Relaxed structures from a DFT study of an adlayer of chd on Al-terminated RuAl(100)

They can include metastable forms and reference structures, such as a clean host or a free molecule. Learned potentials proposed many of the starting structures, and made any amorphous part.

A slab (Al72C18H24Ru54), relaxed in rev-vdW-DF2 with the first 72 atoms held:
168
Lattice="12.6974 0 0 0 12.6974 0 0 0 27.5" pbc="T T F"
Al 0 0 6
Al 4.233 0 6
Al 8.465 0 6
Al 2.116 2.116 6
Al 6.349 2.116 6
Al 10.581 2.116 6
Al 0 4.233 6
Al 4.233 4.233 6
Al 8.465 4.233 6
Al 2.116 6.349 6
Al 6.349 6.349 6
Al 10.581 6.349 6
Al 0 8.465 6
Al 4.233 8.465 6
Al 8.465 8.465 6
Al 2.116 10.581 6
Al 6.349 10.581 6
Al 10.581 10.581 6
Ru 2.116 0 7.496
Ru 6.349 0 7.496
Ru 10.581 0 7.496
Ru 0 2.116 7.496
Ru 4.233 2.116 7.496
Ru 8.465 2.116 7.496
Ru 2.116 4.233 7.496
Ru 6.349 4.233 7.496
Ru 10.581 4.233 7.496
Ru 0 6.349 7.496
Ru 4.233 6.349 7.496
Ru 8.465 6.349 7.496
Ru 2.116 8.465 7.496
Ru 6.349 8.465 7.496
Ru 10.581 8.465 7.496
Ru 0 10.581 7.496
Ru 4.233 10.581 7.496
Ru 8.465 10.581 7.496
Al 0 0 8.993
Al 4.233 0 8.993
Al 8.465 0 8.993
Al 2.116 2.116 8.993
Al 6.349 2.116 8.993
Al 10.581 2.116 8.993
Al 0 4.233 8.993
Al 4.233 4.233 8.993
Al 8.465 4.233 8.993
Al 2.116 6.349 8.993
Al 6.349 6.349 8.993
Al 10.581 6.349 8.993
Al 0 8.465 8.993
Al 4.233 8.465 8.993
Al 8.465 8.465 8.993
Al 2.116 10.581 8.993
Al 6.349 10.581 8.993
Al 10.581 10.581 8.993
Ru 2.116 0 10.489
Ru 6.349 0 10.489
Ru 10.581 0 10.489
Ru 0 2.116 10.489
Ru 4.233 2.116 10.489
Ru 8.465 2.116 10.489
Ru 2.116 4.233 10.489
Ru 6.349 4.233 10.489
Ru 10.581 4.233 10.489
Ru 0 6.349 10.489
Ru 4.233 6.349 10.489
Ru 8.465 6.349 10.489
Ru 2.116 8.465 10.489
Ru 6.349 8.465 10.489
Ru 10.581 8.465 10.489
Ru 0 10.581 10.489
Ru 4.233 10.581 10.489
Ru 8.465 10.581 10.489
Al 6.335 2.115 11.947
Al 0.005 0.004 11.977
Al 2.1 2.105 11.974
Al 10.603 2.118 11.966
Al 4.245 4.233 11.955
Al 8.459 4.246 11.969
Al 12.683 4.234 11.969
Al 10.589 6.349 11.972
Al 2.106 6.351 11.969
Al 6.355 6.352 11.957
Al 0.005 8.458 11.971
Al 4.223 8.469 11.957
Al 8.478 8.467 11.977
Al 2.128 10.579 11.979
Al 6.352 10.581 11.959
Al 10.565 10.58 11.957
Al 4.23 12.696 11.964
Al 8.472 12.69 11.975
Ru 10.586 0.016 13.509
Ru 4.195 2.132 13.499
Ru 8.473 2.123 13.457
Ru 2.123 4.229 13.458
Ru 6.356 4.24 13.516
Ru 10.546 4.218 13.51
Ru 4.206 6.34 13.492
Ru 2.091 8.422 13.547
Ru 6.354 8.468 13.512
Ru 10.618 8.464 13.532
Ru 0.012 10.578 13.458
Ru 4.223 10.579 13.523
Ru 6.379 12.694 13.522
Ru 2.096 0.024 13.553
Ru 0.012 2.064 13.563
Ru 8.469 6.318 13.565
Ru 0.039 6.401 13.573
Ru 8.458 10.626 13.568
Al 4.234 0.021 14.743
Al 6.336 2.117 14.701
Al 12.691 4.232 14.697
Al 4.213 8.445 14.746
Al 10.605 10.6 14.731
Al 4.219 4.237 14.845
Al 6.321 6.342 14.754
Al 10.61 6.33 14.775
Al 8.492 8.472 14.754
Al 2.092 10.569 14.843
Al 6.333 10.588 14.787
Al 10.573 2.106 14.861
Al 8.493 0.114 15.03
Al 2.099 2.19 15.002
Al 8.443 4.148 14.998
Al 2.129 6.244 15.044
Al 12.692 12.61 15.005
Al 0.021 8.56 15.055
H 6.506 2.708 16.642
H 0.209 3.682 16.664
H 10.819 11.1 16.708
C 8.775 0.624 17.038
C 2.482 5.741 17.045
C 9.946 1.545 17.112
C 2.181 2.783 17.074
C 8.487 3.58 17.065
C 3.651 4.814 17.096
C 0.374 9.026 17.06
C 1.555 9.93 17.104
C 0.117 11.985 17.07
C 9.777 2.914 17.197
C 3.474 3.443 17.188
C 1.408 11.302 17.171
H 10.942 1.14 17.318
H 4.355 2.813 17.349
H 4.652 5.214 17.295
H 2.553 9.51 17.275
H 2.302 11.917 17.321
H 10.659 3.541 17.363
C 7.287 2.707 17.456
C 0.991 3.665 17.476
H 2.774 6.703 17.508
H 0.651 8.054 17.504
C 11.619 11.118 17.502
H 9.043 12.36 17.511
H 0.157 0.242 17.622
H 2.186 1.816 17.603
H 8.486 4.551 17.583
H 6.694 0.639 17.737
C 7.609 1.25 17.834
H 0.417 5.729 17.796
H 11.019 9.064 17.838
C 1.332 5.114 17.865
C 11.943 9.667 17.894
H 0.434 3.188 18.303
H 6.731 3.183 18.283
H 11.083 11.605 18.334
H 7.88 1.24 18.907
H 1.627 5.11 18.932
H 12.252 9.669 18.956

A slab (Al72C18H24Ru54), relaxed in rev-vdW-DF2 with the first 72 atoms held:
168
Lattice="12.6974 0 0 0 12.6974 0 0 0 27.5" pbc="T T F"
Al 0 0 6
Al 4.233 0 6
Al 8.465 0 6
Al 2.116 2.116 6
Al 6.349 2.116 6
Al 10.581 2.116 6
Al 0 4.233 6
Al 4.233 4.233 6
Al 8.465 4.233 6
Al 2.116 6.349 6
Al 6.349 6.349 6
Al 10.581 6.349 6
Al 0 8.465 6
Al 4.233 8.465 6
Al 8.465 8.465 6
Al 2.116 10.581 6
Al 6.349 10.581 6
Al 10.581 10.581 6
Ru 2.116 0 7.496
Ru 6.349 0 7.496
Ru 10.581 0 7.496
Ru 0 2.116 7.496
Ru 4.233 2.116 7.496
Ru 8.465 2.116 7.496
Ru 2.116 4.233 7.496
Ru 6.349 4.233 7.496
Ru 10.581 4.233 7.496
Ru 0 6.349 7.496
Ru 4.233 6.349 7.496
Ru 8.465 6.349 7.496
Ru 2.116 8.465 7.496
Ru 6.349 8.465 7.496
Ru 10.581 8.465 7.496
Ru 0 10.581 7.496
Ru 4.233 10.581 7.496
Ru 8.465 10.581 7.496
Al 0 0 8.993
Al 4.233 0 8.993
Al 8.465 0 8.993
Al 2.116 2.116 8.993
Al 6.349 2.116 8.993
Al 10.581 2.116 8.993
Al 0 4.233 8.993
Al 4.233 4.233 8.993
Al 8.465 4.233 8.993
Al 2.116 6.349 8.993
Al 6.349 6.349 8.993
Al 10.581 6.349 8.993
Al 0 8.465 8.993
Al 4.233 8.465 8.993
Al 8.465 8.465 8.993
Al 2.116 10.581 8.993
Al 6.349 10.581 8.993
Al 10.581 10.581 8.993
Ru 2.116 0 10.489
Ru 6.349 0 10.489
Ru 10.581 0 10.489
Ru 0 2.116 10.489
Ru 4.233 2.116 10.489
Ru 8.465 2.116 10.489
Ru 2.116 4.233 10.489
Ru 6.349 4.233 10.489
Ru 10.581 4.233 10.489
Ru 0 6.349 10.489
Ru 4.233 6.349 10.489
Ru 8.465 6.349 10.489
Ru 2.116 8.465 10.489
Ru 6.349 8.465 10.489
Ru 10.581 8.465 10.489
Ru 0 10.581 10.489
Ru 4.233 10.581 10.489
Ru 8.465 10.581 10.489
Al 4.224 8.468 11.946
Al -0.001 0.01 11.975
Al 2.101 2.113 11.963
Al 6.343 2.116 11.963
Al 10.6 2.118 11.962
Al 4.247 4.23 11.957
Al 8.454 4.244 11.975
Al 12.695 4.229 11.974
Al 2.114 6.343 11.956
Al 6.36 6.34 11.972
Al 10.575 6.351 11.969
Al 8.484 8.461 11.988
Al 12.687 8.456 11.968
Al 2.135 10.586 11.962
Al 6.346 10.583 11.97
Al 10.562 10.581 11.957
Al 4.238 12.695 11.964
Al 8.466 12.696 11.976
Ru 10.586 0.022 13.512
Ru 4.227 2.119 13.5
Ru 8.475 2.123 13.458
Ru 2.121 4.228 13.52
Ru 10.554 4.222 13.501
Ru 4.262 6.341 13.5
Ru 2.085 8.473 13.492
Ru 6.359 8.463 13.461
Ru 10.598 8.462 13.535
Ru 0.009 10.58 13.454
Ru 4.252 10.583 13.53
Ru 8.424 10.616 13.531
Ru 2.093 12.684 13.525
Ru 12.685 2.073 13.585
Ru 6.38 4.276 13.581
Ru 8.437 6.317 13.561
Ru 0.004 6.388 13.557
Ru 6.381 12.646 13.558
Al 6.368 2.11 14.713
Al 12.674 4.236 14.74
Al 4.226 8.465 14.704
Al 10.565 10.597 14.704
Al 2.115 2.096 14.779
Al 4.252 4.237 14.771
Al 10.56 6.339 14.764
Al 2.146 6.37 14.75
Al 8.456 8.48 14.843
Al 2.11 10.565 14.845
Al 4.239 12.694 14.752
Al 10.547 2.119 14.868
Al 8.489 0.08 14.998
Al 8.466 4.157 15.04
Al 6.348 6.447 15.021
Al -0.001 8.563 15.029
Al 12.678 12.588 15.007
Al 6.349 10.483 15.051
H 6.558 1.54 16.658
H 4.423 7.96 16.677
H 10.795 11.052 16.706
C 0.373 8.998 17.032
C 8.575 0.727 17.054
C 9.958 2.825 17.123
C 8.764 3.701 17.061
C 6.404 7.057 17.08
C 7.863 9.097 17.108
C 1.547 9.911 17.088
C 6.686 10.01 17.055
C 0.088 11.952 17.073
C 9.845 1.449 17.166
C 7.699 7.727 17.193
C 1.385 11.281 17.171
H 10.754 0.865 17.326
H 10.947 3.267 17.288
H 2.546 9.498 17.263
H 8.861 9.51 17.293
H 2.272 11.904 17.331
H 8.585 7.102 17.353
C 7.35 1.561 17.46
H 9.004 4.676 17.523
C 5.208 7.934 17.487
H 0.658 8.018 17.458
H 6.965 10.979 17.505
C 11.597 11.069 17.499
H 0.116 0.208 17.626
H 6.415 6.095 17.618
H 8.628 12.475 17.612
H 6.682 3.602 17.752
H 11.026 9.001 17.825
H 4.639 10 17.838
C 7.62 3.027 17.85
C 5.55 9.379 17.886
C 11.94 9.618 17.878
H 6.814 1.061 18.287
H 4.649 7.449 18.307
H 11.06 11.54 18.341
H 7.886 3.043 18.924
H 5.86 9.365 18.949
H 12.254 9.617 18.94

A slab (Al72C18H24Ru54), relaxed in rev-vdW-DF2 with the first 72 atoms held:
168
Lattice="12.6974 0 0 0 12.6974 0 0 0 27.5" pbc="T T F"
Al 0 0 6
Al 4.233 0 6
Al 8.465 0 6
Al 2.116 2.116 6
Al 6.349 2.116 6
Al 10.581 2.116 6
Al 0 4.233 6
Al 4.233 4.233 6
Al 8.465 4.233 6
Al 2.116 6.349 6
Al 6.349 6.349 6
Al 10.581 6.349 6
Al 0 8.465 6
Al 4.233 8.465 6
Al 8.465 8.465 6
Al 2.116 10.581 6
Al 6.349 10.581 6
Al 10.581 10.581 6
Ru 2.116 0 7.496
Ru 6.349 0 7.496
Ru 10.581 0 7.496
Ru 0 2.116 7.496
Ru 4.233 2.116 7.496
Ru 8.465 2.116 7.496
Ru 2.116 4.233 7.496
Ru 6.349 4.233 7.496
Ru 10.581 4.233 7.496
Ru 0 6.349 7.496
Ru 4.233 6.349 7.496
Ru 8.465 6.349 7.496
Ru 2.116 8.465 7.496
Ru 6.349 8.465 7.496
Ru 10.581 8.465 7.496
Ru 0 10.581 7.496
Ru 4.233 10.581 7.496
Ru 8.465 10.581 7.496
Al 0 0 8.993
Al 4.233 0 8.993
Al 8.465 0 8.993
Al 2.116 2.116 8.993
Al 6.349 2.116 8.993
Al 10.581 2.116 8.993
Al 0 4.233 8.993
Al 4.233 4.233 8.993
Al 8.465 4.233 8.993
Al 2.116 6.349 8.993
Al 6.349 6.349 8.993
Al 10.581 6.349 8.993
Al 0 8.465 8.993
Al 4.233 8.465 8.993
Al 8.465 8.465 8.993
Al 2.116 10.581 8.993
Al 6.349 10.581 8.993
Al 10.581 10.581 8.993
Ru 2.116 0 10.489
Ru 6.349 0 10.489
Ru 10.581 0 10.489
Ru 0 2.116 10.489
Ru 4.233 2.116 10.489
Ru 8.465 2.116 10.489
Ru 2.116 4.233 10.489
Ru 6.349 4.233 10.489
Ru 10.581 4.233 10.489
Ru 0 6.349 10.489
Ru 4.233 6.349 10.489
Ru 8.465 6.349 10.489
Ru 2.116 8.465 10.489
Ru 6.349 8.465 10.489
Ru 10.581 8.465 10.489
Ru 0 10.581 10.489
Ru 4.233 10.581 10.489
Ru 8.465 10.581 10.489
Al 6.337 2.117 11.947
Al 0.005 0.008 11.98
Al 2.097 2.107 11.975
Al 10.606 2.116 11.968
Al 4.247 4.235 11.957
Al 8.458 4.245 11.969
Al 12.683 4.231 11.968
Al 10.585 6.349 11.968
Al 2.111 6.353 11.969
Al 6.352 6.351 11.96
Al 0.005 8.463 11.968
Al 4.224 8.465 11.96
Al 8.475 8.467 11.977
Al 2.128 10.582 11.979
Al 6.351 10.579 11.959
Al 10.565 10.581 11.956
Al 4.229 12.692 11.962
Al 8.473 12.691 11.975
Ru 10.587 0.016 13.511
Ru 4.194 2.127 13.486
Ru 8.475 2.121 13.458
Ru 2.123 4.232 13.457
Ru 6.357 4.24 13.522
Ru 10.548 4.218 13.507
Ru 4.207 6.334 13.51
Ru 2.091 8.429 13.546
Ru 6.353 8.465 13.516
Ru 10.616 8.465 13.528
Ru 0.011 10.578 13.458
Ru 4.222 10.577 13.524
Ru 6.38 12.691 13.52
Ru 2.096 0.03 13.555
Ru 0.018 2.067 13.579
Ru 8.468 6.317 13.565
Ru 0.034 6.402 13.55
Ru 8.458 10.626 13.568
Al 4.234 0.021 14.74
Al 6.334 2.113 14.698
Al 12.692 4.23 14.697
Al 10.604 10.6 14.731
Al 4.216 4.214 14.847
Al 6.325 6.338 14.764
Al 10.611 6.331 14.766
Al 4.211 8.446 14.752
Al 8.491 8.472 14.754
Al 2.09 10.575 14.844
Al 6.333 10.587 14.787
Al 10.576 2.106 14.863
Al 8.492 0.112 15.031
Al 2.105 2.2 15.036
Al 8.452 4.146 15
Al 2.116 6.258 15.009
Al 0.014 8.555 15.047
Al 12.695 12.606 15.01
H 6.549 2.703 16.64
H 0.201 4.804 16.662
H 10.813 11.12 16.705
C 8.781 0.613 17.042
C 2.421 2.667 17.049
C 9.961 1.52 17.109
C 3.61 3.555 17.113
C 8.525 3.572 17.063
C 2.207 5.635 17.064
C 0.344 9.013 17.059
C 1.535 9.9 17.111
C 0.122 11.975 17.069
C 9.811 2.892 17.186
C 3.484 4.929 17.178
C 1.406 11.275 17.17
H 10.954 1.104 17.302
H 4.595 3.118 17.298
H 10.703 3.507 17.347
H 4.387 5.528 17.344
H 2.528 9.467 17.277
H 2.306 11.879 17.327
H 2.677 1.694 17.508
C 7.321 2.708 17.46
C 0.989 4.788 17.468
H 0.602 8.036 17.504
C 11.613 11.121 17.499
H 9.041 12.345 17.511
H 0.176 0.227 17.627
H 8.538 4.54 17.588
H 2.247 6.589 17.614
H 6.705 0.652 17.758
C 7.628 1.252 17.845
H 0.345 2.737 17.759
H 10.982 9.074 17.814
C 1.276 3.323 17.851
C 11.913 9.664 17.883
H 6.764 3.194 18.281
H 0.451 5.28 18.298
H 11.084 11.612 18.334
H 7.907 1.243 18.916
H 1.55 3.307 18.923
H 12.211 9.654 18.949

A slab (Al72C18H24Ru54), relaxed in rev-vdW-DF2 with the first 72 atoms held:
168
Lattice="12.6974 0 0 0 12.6974 0 0 0 27.5" pbc="T T F"
Al 0 0 6
Al 4.233 0 6
Al 8.465 0 6
Al 2.116 2.116 6
Al 6.349 2.116 6
Al 10.581 2.116 6
Al 0 4.233 6
Al 4.233 4.233 6
Al 8.465 4.233 6
Al 2.116 6.349 6
Al 6.349 6.349 6
Al 10.581 6.349 6
Al 0 8.465 6
Al 4.233 8.465 6
Al 8.465 8.465 6
Al 2.116 10.581 6
Al 6.349 10.581 6
Al 10.581 10.581 6
Ru 2.116 0 7.496
Ru 6.349 0 7.496
Ru 10.581 0 7.496
Ru 0 2.116 7.496
Ru 4.233 2.116 7.496
Ru 8.465 2.116 7.496
Ru 2.116 4.233 7.496
Ru 6.349 4.233 7.496
Ru 10.581 4.233 7.496
Ru 0 6.349 7.496
Ru 4.233 6.349 7.496
Ru 8.465 6.349 7.496
Ru 2.116 8.465 7.496
Ru 6.349 8.465 7.496
Ru 10.581 8.465 7.496
Ru 0 10.581 7.496
Ru 4.233 10.581 7.496
Ru 8.465 10.581 7.496
Al 0 0 8.993
Al 4.233 0 8.993
Al 8.465 0 8.993
Al 2.116 2.116 8.993
Al 6.349 2.116 8.993
Al 10.581 2.116 8.993
Al 0 4.233 8.993
Al 4.233 4.233 8.993
Al 8.465 4.233 8.993
Al 2.116 6.349 8.993
Al 6.349 6.349 8.993
Al 10.581 6.349 8.993
Al 0 8.465 8.993
Al 4.233 8.465 8.993
Al 8.465 8.465 8.993
Al 2.116 10.581 8.993
Al 6.349 10.581 8.993
Al 10.581 10.581 8.993
Ru 2.116 0 10.489
Ru 6.349 0 10.489
Ru 10.581 0 10.489
Ru 0 2.116 10.489
Ru 4.233 2.116 10.489
Ru 8.465 2.116 10.489
Ru 2.116 4.233 10.489
Ru 6.349 4.233 10.489
Ru 10.581 4.233 10.489
Ru 0 6.349 10.489
Ru 4.233 6.349 10.489
Ru 8.465 6.349 10.489
Ru 2.116 8.465 10.489
Ru 6.349 8.465 10.489
Ru 10.581 8.465 10.489
Ru 0 10.581 10.489
Ru 4.233 10.581 10.489
Ru 8.465 10.581 10.489
Al 6.362 2.119 11.947
Al 12.695 0.003 11.98
Al 2.094 2.115 11.966
Al 10.598 2.104 11.975
Al 0.012 4.232 11.968
Al 4.242 4.244 11.969
Al 8.448 4.234 11.958
Al 6.343 6.349 11.96
Al 2.108 6.353 11.969
Al 10.59 6.351 11.969
Al 4.22 8.463 11.977
Al 8.474 8.469 11.957
Al 12.692 8.46 11.972
Al 2.131 10.583 11.958
Al 6.346 10.578 11.955
Al 10.571 10.579 11.98
Al 4.222 12.689 11.973
Al 8.473 12.696 11.962
Ru 2.113 0.02 13.523
Ru 4.225 2.119 13.456
Ru 8.501 2.131 13.497
Ru 2.151 4.222 13.495
Ru 6.335 4.237 13.534
Ru 10.571 4.229 13.459
Ru 8.49 6.34 13.493
Ru 10.605 8.422 13.547
Ru 2.079 8.464 13.532
Ru 6.343 8.469 13.512
Ru 8.476 10.578 13.521
Ru 12.687 10.579 13.461
Ru 6.323 12.691 13.503
Ru 10.606 0.024 13.559
Ru 12.684 2.064 13.568
Ru 4.227 6.311 13.566
Ru 12.655 6.402 13.572
Ru 4.239 10.619 13.563
Al 8.463 0.02 14.739
Al 6.36 2.117 14.703
Al 0.007 4.233 14.693
Al 8.484 8.445 14.747
Al 2.095 10.599 14.734
Al 8.475 4.236 14.847
Al 2.086 6.33 14.77
Al 6.374 6.347 14.757
Al 4.206 8.465 14.754
Al 6.366 10.594 14.781
Al 10.607 10.568 14.847
Al 2.126 2.126 14.857
Al 4.216 0.101 14.997
Al 10.593 2.192 15.006
Al 4.245 4.138 15.03
Al 10.565 6.244 15.046
Al 0.014 12.609 15.014
Al 12.677 8.559 15.054
H 6.175 1.566 16.65
H 12.446 3.706 16.664
H 1.913 11.087 16.724
C 3.949 3.696 17.044
C 10.194 5.749 17.047
C 4.168 0.73 17.053
C 2.762 2.811 17.118
C 10.486 2.79 17.076
C 9.022 4.825 17.09
C 12.326 9.028 17.057
C 11.154 9.946 17.105
C 12.616 11.984 17.085
C 2.89 1.438 17.174
C 9.191 3.454 17.18
C 11.319 11.316 17.185
H 1.989 0.844 17.341
H 8.306 2.828 17.334
H 1.774 3.245 17.299
H 8.021 5.23 17.279
H 10.153 9.537 17.282
H 10.433 11.942 17.336
C 5.385 1.579 17.456
C 11.673 3.673 17.483
H 3.701 4.677 17.492
H 9.899 6.713 17.503
H 12.037 8.059 17.501
C 1.106 11.102 17.512
H 12.591 0.244 17.632
H 10.477 1.826 17.609
H 4.133 12.473 17.604
C 5.096 3.041 17.843
H 6.025 3.632 17.753
H 12.248 5.732 17.828
H 1.683 9.037 17.828
C 11.331 5.119 17.881
C 0.767 9.65 17.891
H 5.928 1.087 18.283
H 12.236 3.191 18.302
H 1.641 11.572 18.357
H 4.823 3.053 18.915
H 11.022 5.108 18.944
H 0.46 9.648 18.955

A slab (Al72C24H32Ru54), relaxed in rev-vdW-DF2 with the first 72 atoms held:
182
Lattice="12.6974 0 0 0 12.6974 0 0 0 27.5" pbc="T T F"
Al 0 0 6
Al 4.233 0 6
Al 8.465 0 6
Al 2.116 2.116 6
Al 6.349 2.116 6
Al 10.581 2.116 6
Al 0 4.233 6
Al 4.233 4.233 6
Al 8.465 4.233 6
Al 2.116 6.349 6
Al 6.349 6.349 6
Al 10.581 6.349 6
Al 0 8.465 6
Al 4.233 8.465 6
Al 8.465 8.465 6
Al 2.116 10.581 6
Al 6.349 10.581 6
Al 10.581 10.581 6
Ru 2.116 0 7.496
Ru 6.349 0 7.496
Ru 10.581 0 7.496
Ru 0 2.116 7.496
Ru 4.233 2.116 7.496
Ru 8.465 2.116 7.496
Ru 2.116 4.233 7.496
Ru 6.349 4.233 7.496
Ru 10.581 4.233 7.496
Ru 0 6.349 7.496
Ru 4.233 6.349 7.496
Ru 8.465 6.349 7.496
Ru 2.116 8.465 7.496
Ru 6.349 8.465 7.496
Ru 10.581 8.465 7.496
Ru 0 10.581 7.496
Ru 4.233 10.581 7.496
Ru 8.465 10.581 7.496
Al 0 0 8.993
Al 4.233 0 8.993
Al 8.465 0 8.993
Al 2.116 2.116 8.993
Al 6.349 2.116 8.993
Al 10.581 2.116 8.993
Al 0 4.233 8.993
Al 4.233 4.233 8.993
Al 8.465 4.233 8.993
Al 2.116 6.349 8.993
Al 6.349 6.349 8.993
Al 10.581 6.349 8.993
Al 0 8.465 8.993
Al 4.233 8.465 8.993
Al 8.465 8.465 8.993
Al 2.116 10.581 8.993
Al 6.349 10.581 8.993
Al 10.581 10.581 8.993
Ru 2.116 0 10.489
Ru 6.349 0 10.489
Ru 10.581 0 10.489
Ru 0 2.116 10.489
Ru 4.233 2.116 10.489
Ru 8.465 2.116 10.489
Ru 2.116 4.233 10.489
Ru 6.349 4.233 10.489
Ru 10.581 4.233 10.489
Ru 0 6.349 10.489
Ru 4.233 6.349 10.489
Ru 8.465 6.349 10.489
Ru 2.116 8.465 10.489
Ru 6.349 8.465 10.489
Ru 10.581 8.465 10.489
Ru 0 10.581 10.489
Ru 4.233 10.581 10.489
Ru 8.465 10.581 10.489
Al 0.007 0.003 11.974
Al 4.237 -0.001 11.972
Al 8.464 0.002 11.975
Al 2.101 2.103 11.973
Al 6.335 2.116 11.966
Al 10.602 2.118 11.962
Al 4.253 4.231 11.962
Al 8.45 4.246 11.973
Al 12.683 4.233 11.966
Al 2.115 6.347 11.974
Al 6.356 6.346 11.974
Al 10.586 6.35 11.972
Al 4.215 8.468 11.955
Al 8.486 8.466 11.985
Al 12.695 8.458 11.97
Al 2.138 10.58 11.985
Al 6.347 10.588 11.97
Al 10.563 10.578 11.955
Ru 2.097 0.023 13.549
Ru 10.587 0.017 13.497
Ru 4.197 2.132 13.498
Ru 8.473 2.126 13.454
Ru 2.124 4.222 13.454
Ru 10.546 4.216 13.498
Ru 4.238 6.332 13.497
Ru 8.445 6.325 13.549
Ru 2.081 8.42 13.531
Ru 6.36 8.468 13.453
Ru 10.604 8.463 13.53
Ru 0.012 10.578 13.453
Ru 4.255 10.583 13.53
Ru 8.43 10.626 13.531
Ru 0.01 2.061 13.56
Ru 6.358 4.288 13.561
Ru 0.038 6.397 13.564
Ru 6.387 12.649 13.564
Al 6.34 2.116 14.694
Al 12.689 4.232 14.694
Al 4.224 8.449 14.707
Al 10.572 10.597 14.707
Al 4.238 0.015 14.756
Al 10.587 6.334 14.756
Al 8.462 8.484 14.833
Al 2.114 10.562 14.832
Al 10.569 2.106 14.86
Al 4.22 4.243 14.86
Al 8.492 0.104 15.03
Al 2.096 2.18 14.998
Al 8.445 4.168 14.998
Al 2.142 6.245 15.029
Al 6.341 6.448 15.005
Al 0.005 8.559 15.05
Al 6.354 10.487 15.05
Al 12.69 12.598 15.005
H 6.518 2.729 16.644
H 0.168 3.616 16.643
H 4.478 7.975 16.701
H 10.828 11.071 16.7
C 8.786 0.635 17.037
C 2.435 5.715 17.037
C 9.956 1.56 17.103
C 2.148 2.754 17.071
C 8.496 3.596 17.072
C 3.605 4.792 17.104
C 6.464 7.077 17.068
C 0.375 9.013 17.052
C 7.906 9.13 17.092
C 1.557 9.914 17.092
C 6.724 10.032 17.052
C 0.117 11.969 17.067
C 9.785 2.93 17.195
C 3.436 3.421 17.194
C 7.757 7.758 17.162
C 1.409 11.286 17.162
H 10.953 1.157 17.309
H 4.601 5.196 17.309
H 8.651 7.142 17.312
H 2.555 9.492 17.259
H 8.903 9.551 17.259
H 2.304 11.902 17.312
H 4.32 2.796 17.357
H 10.668 3.557 17.356
C 7.297 2.722 17.458
C 0.947 3.626 17.456
H 2.708 6.67 17.52
C 5.271 7.947 17.501
H 0.655 8.038 17.49
H 7.005 11.007 17.489
C 11.621 11.099 17.501
H 9.061 12.378 17.52
H 0.157 0.224 17.622
H 2.15 1.785 17.596
H 8.498 4.565 17.595
H 6.503 6.124 17.622
H 6.701 0.656 17.728
H 0.348 5.692 17.724
C 7.618 1.263 17.83
C 1.266 5.086 17.828
H 11.035 9.042 17.862
C 5.605 9.394 17.898
C 11.954 9.652 17.899
H 4.686 10.005 17.861
H 0.393 3.155 18.289
H 6.742 3.193 18.29
H 4.731 7.459 18.331
H 11.08 11.588 18.33
H 7.885 1.247 18.904
H 1.531 5.103 18.902
H 5.929 9.384 18.957
H 12.278 9.662 18.957
